Relaxed structures from a DFT study of the gas-phase silylation Rh(CH2CHCH2)(CO)2 + SiH4 → Rh(SiH3)(CO)2 + CH3CHCH2

They can include metastable forms and fragments. Learned potentials proposed many of the starting structures.

The products' complex (5 C, 9 H, 2 O, 1 Rh and 1 Si atoms, singlet), relaxed in ωB97X-D3(BJ):
18
pbc="F F F"
Rh 0.491 0.171 -0.36
C -1.842 -0.659 1.5
H -2.302 0.333 1.373
H -2.28 -1.13 2.397
C -0.349 -0.557 1.648
H 0.178 -1.506 1.806
C 0.335 0.612 1.879
H 1.375 0.599 2.215
H -0.201 1.559 1.989
C -0.722 1.584 -0.792
O -1.427 2.44 -1.053
C 1.895 -1.128 -0.387
O 2.749 -1.882 -0.424
Si 0.963 0.223 -2.681
H 2.414 0.426 -2.969
H 0.247 1.275 -3.459
H 0.591 -1.078 -3.316
H -2.114 -1.284 0.635

An intermediate (5 C, 9 H, 2 O, 1 Rh and 1 Si atoms, singlet), relaxed in ωB97X-D3(BJ):
18
pbc="F F F"
Rh 0.275 -0.354 0.152
C -1.291 1.086 -0.177
H -1.6 1.296 -1.204
H -1.097 1.98 0.423
C -1.883 -0.054 0.471
H -2.482 -0.746 -0.13
C -1.473 -0.459 1.738
H -1.808 -1.42 2.135
H -1.107 0.269 2.466
C 1.37 -1.891 0.463
O 2.027 -2.811 0.587
C 1.3 0.955 1.221
O 1.937 1.738 1.741
Si 1.329 0.278 -1.845
H 2.205 -0.791 -2.404
H 0.38 0.655 -2.929
H -0.293 -1.2 -1.058
H 2.213 1.467 -1.65
